Relaxed structures: I4/mcm Hf2Si(211) on F-43m BP(110)

2 cells of Hf2Si(211) on 6 of BP(110), with [11-3] along [001]; the film is strained by +0.7% and −0.4% in the plane and +0.1% along its normal. The learned potential PET-MAD placed the film on the substrate, for up to three pairs of terminations. DFT then relaxed up to 6 Å on each side of the interface, with the rest of the substrate held and the rest of the film rigid, and the same atoms of each slab alone.

The interface (84 B, 40 Hf, 84 P and 20 Si atoms), relaxed in r2SCAN+rVV10:
228
Lattice="0 9.0539 0 -9.6031 -4.527 0 0 0 48" pbc="T T F"
P -6.402 1.087 7.065
P -3.201 1.087 7.065
P 0.001 1.087 7.065
P -6.402 5.614 7.065
P -3.201 5.614 7.065
P 0.001 5.614 7.065
B -8.002 -2.498 7.536
B -8.002 2.029 7.536
B -4.801 2.029 7.536
B -1.599 2.029 7.536
B -4.801 6.556 7.536
B -1.599 6.556 7.536
P -8.002 -1.1 8.807
P -4.801 -1.1 8.807
B -6.402 0.004 8.784
B -3.201 0.004 8.784
B 0 0.004 8.784
P -8.002 3.427 8.807
P -4.801 3.427 8.807
P -1.6 3.427 8.807
B -6.402 4.531 8.784
B -3.201 4.531 8.784
B 0 4.531 8.784
P -1.6 7.954 8.807
B -8.002 -2.265 10.417
P -6.401 1.128 10.404
P -3.2 1.128 10.404
P 0.001 1.128 10.404
B -8.002 2.262 10.417
B -4.801 2.262 10.417
B -1.599 2.262 10.417
P -6.401 5.655 10.404
P -3.2 5.655 10.404
P 0.001 5.655 10.404
B -4.801 6.789 10.417
B -1.599 6.789 10.417
P -8.003 -1.132 12.011
P -4.802 -1.132 12.011
B -6.402 0 12.011
B -3.201 0 12.011
B 0 0 12.011
P -8.003 3.395 12.011
P -4.802 3.395 12.011
P -1.601 3.395 12.011
B -6.402 4.527 12.011
B -3.201 4.527 12.011
B 0 4.527 12.011
P -1.601 7.922 12.011
B -8.003 -2.264 13.611
B -4.802 -2.264 13.611
P -6.402 1.132 13.611
P -3.201 1.132 13.611
P 0 1.132 13.611
B -8.003 2.263 13.611
B -4.802 2.264 13.611
B -1.601 2.264 13.611
P -6.402 5.659 13.611
P -3.201 5.659 13.611
P 0 5.659 13.611
B -1.601 6.79 13.611
P -8.003 -1.132 15.212
P -4.802 -1.132 15.212
B -6.402 0 15.212
B -3.201 0 15.212
B 0 0 15.212
P -8.003 3.395 15.212
P -4.802 3.395 15.212
P -1.601 3.395 15.212
B -6.402 4.527 15.212
B -3.201 4.527 15.212
B 0 4.527 15.212
P -1.601 7.922 15.212
B -8.003 -2.264 16.812
B -4.802 -2.264 16.812
P -6.402 1.132 16.812
P -3.201 1.132 16.812
P 0 1.132 16.812
B -8.003 2.263 16.812
B -4.802 2.264 16.812
B -1.601 2.264 16.812
P -6.402 5.659 16.812
P -3.201 5.659 16.812
P 0 5.659 16.812
B -1.601 6.79 16.812
P -8.003 -1.132 18.413
P -4.802 -1.132 18.413
B -6.402 0 18.413
B -3.201 0 18.413
B 0 0 18.413
P -8.003 3.395 18.413
P -4.802 3.395 18.413
P -1.601 3.395 18.413
B -6.402 4.527 18.413
B -3.201 4.527 18.413
B 0 4.527 18.413
P -1.601 7.922 18.413
B -8.003 -2.264 20.013
B -4.802 -2.264 20.013
P -6.402 1.132 20.013
P -3.201 1.132 20.013
P 0 1.132 20.013
B -8.003 2.263 20.013
B -4.802 2.264 20.013
B -1.601 2.264 20.013
P -6.402 5.659 20.013
P -3.201 5.659 20.013
P 0 5.659 20.013
B -1.601 6.79 20.013
P -8.003 -1.132 21.614
P -4.802 -1.132 21.614
B -6.402 0 21.614
B -3.201 0 21.614
B 0 0 21.614
P -8.003 3.395 21.614
P -4.802 3.395 21.614
P -1.601 3.395 21.614
B -6.402 4.527 21.614
B -3.201 4.527 21.614
B 0 4.527 21.614
P -1.601 7.922 21.614
B -7.999 -2.268 23.206
B -4.805 -2.263 23.21
P -9.602 1.129 23.221
P -6.403 1.134 23.225
P -3.199 1.13 23.215
P -0.002 1.134 23.216
B -8.006 2.266 23.22
B -4.801 2.262 23.213
B -1.601 2.266 23.217
P -6.402 5.653 23.22
P -3.204 5.66 23.221
B -1.599 6.786 23.206
P -7.994 -1.136 24.8
P -4.802 -1.128 24.807
B -9.592 -0.006 24.829
B -6.402 0.014 24.842
B -3.192 -0.011 24.809
B -0.012 0.004 24.816
P -8.015 3.396 24.828
P -4.799 3.386 24.815
P -1.606 3.408 24.821
B -6.405 4.515 24.826
B -3.208 4.528 24.826
P -1.596 7.906 24.802
B -8.009 -2.294 26.373
P -3.196 1.111 26.415
P -0.024 1.154 26.417
B -4.774 2.243 26.403
B -8.012 2.278 26.446
B -1.627 2.281 26.414
P -6.398 5.639 26.441
P -3.195 5.648 26.447
B -1.579 6.743 26.377
B -4.807 6.765 26.379
P -9.593 1.108 26.454
P -6.402 1.164 26.466
P -8.038 -1.092 27.899
P -4.821 -1.169 27.979
B -3.193 -0.072 27.959
B -0.043 0.081 27.988
P -4.738 3.383 27.992
P -8.025 3.471 28.024
B -6.327 4.546 28.034
P -1.595 7.846 27.974
B -9.6 0.027 28.128
B -6.436 0.058 28.066
P -1.63 3.364 28.099
B -3.228 4.591 28.117
Si -2.436 0.735 29.673
Si -7.085 -1.714 29.788
Hf -1.556 5.503 29.775
Hf -6.361 3.083 29.962
Hf -4.883 5.899 29.95
Hf -0.184 2.269 30.077
Hf -0.115 8.269 30.148
Hf -5.014 0.064 30.207
Hf -8.276 0.784 30.421
Hf -3.422 3.163 30.399
Si -7.583 5.299 30.878
Si -2.816 7.612 30.885
Si -7.932 3.049 32.123
Si -3.12 5.357 32.059
Hf -2.311 0.828 32.31
Hf -7.116 -1.438 32.365
Hf -0.857 3.807 32.544
Hf -5.672 1.541 32.634
Hf -5.715 4.66 32.739
Hf -0.933 6.915 32.753
Hf -9.139 -3.689 33.128
Hf -4.34 -1.425 33.134
Si -8.287 0.858 33.302
Si -3.466 3.13 33.28
Si -8.661 -1.385 34.606
Si -3.859 0.879 34.606
Hf -7.831 3.146 34.842
Hf -3.029 5.409 34.842
Hf -6.416 -2.922 35.161
Hf -1.615 -0.658 35.161
Hf -6.468 0.19 35.318
Hf -1.666 2.453 35.318
Hf -5.052 3.176 35.64
Hf -0.251 5.439 35.64
Si -9.023 -3.612 35.874
Si -4.222 -1.348 35.874
Si -9.387 3.214 37.136
Si -4.585 5.477 37.136
Hf -8.575 -1.311 37.419
Hf -3.774 0.952 37.419
Hf -7.13 1.683 37.733
Hf -2.329 3.946 37.733
Hf -7.193 4.787 37.87
Hf -2.392 7.05 37.87
Hf -5.793 -1.266 38.174
Hf -0.992 0.998 38.174
Si -4.938 3.27 38.395
Si -0.137 5.534 38.395
Si -5.313 0.978 39.797
Si -0.512 3.241 39.797
Hf -9.32 3.321 39.903
Hf -4.519 5.584 39.903
Hf -7.885 -2.797 40.255
Hf -3.083 -0.533 40.255
Hf -7.933 0.377 40.338
Hf -3.132 2.64 40.338
Hf -6.465 3.339 40.607
Hf -1.663 5.602 40.607
Si -5.747 -1.234 40.972
Si -0.945 1.03 40.972

The strained slab of I4/mcm Hf2Si(211) alone (40 Hf and 20 Si atoms), relaxed in r2SCAN+rVV10:
60
Lattice="0 9.0539 0 -9.6031 -4.527 0 0 0 25.6" pbc="T T F"
Si -7.129 -1.447 7.066
Si -2.327 0.817 7.066
Hf -6.398 2.946 7.46
Hf -1.597 5.209 7.46
Hf -4.937 5.933 7.675
Hf -0.136 8.197 7.675
Hf -4.994 0.046 7.8
Hf -0.193 2.31 7.8
Hf -8.355 0.761 8.143
Hf -3.554 3.025 8.143
Si -7.572 5.342 8.249
Si -2.77 7.605 8.249
Si -7.944 3.058 9.651
Si -3.143 5.321 9.651
Hf -7.102 -1.467 9.871
Hf -2.3 0.796 9.871
Hf -5.687 1.537 10.191
Hf -0.885 3.801 10.192
Hf -5.752 4.62 10.3
Hf -0.951 6.884 10.3
Hf -9.124 -3.683 10.625
Hf -4.323 -1.419 10.625
Si -8.296 0.842 10.906
Si -3.494 3.105 10.906
Si -8.663 -1.394 12.166
Si -3.862 0.869 12.166
Hf -7.833 3.136 12.402
Hf -3.032 5.4 12.402
Hf -6.419 -2.932 12.721
Hf -1.617 -0.668 12.721
Hf -6.47 0.18 12.877
Hf -1.669 2.444 12.877
Hf -5.055 3.166 13.199
Hf -0.253 5.43 13.199
Si -9.026 -3.622 13.434
Si -4.224 -1.358 13.434
Si -9.389 3.204 14.696
Si -4.588 5.468 14.696
Hf -8.578 -1.321 14.979
Hf -3.776 0.943 14.979
Hf -7.133 1.673 15.292
Hf -2.331 3.937 15.292
Hf -7.196 4.777 15.429
Hf -2.394 7.041 15.429
Hf -5.796 -1.276 15.733
Hf -0.994 0.988 15.733
Si -4.941 3.261 15.955
Si -0.139 5.524 15.955
Si -5.316 0.968 17.357
Si -0.514 3.231 17.357
Hf -9.323 3.311 17.463
Hf -4.521 5.575 17.463
Hf -7.887 -2.806 17.814
Hf -3.086 -0.543 17.814
Hf -7.936 0.367 17.897
Hf -3.134 2.631 17.897
Hf -6.468 3.329 18.167
Hf -1.666 5.593 18.167
Si -5.749 -1.243 18.532
Si -0.948 1.02 18.532
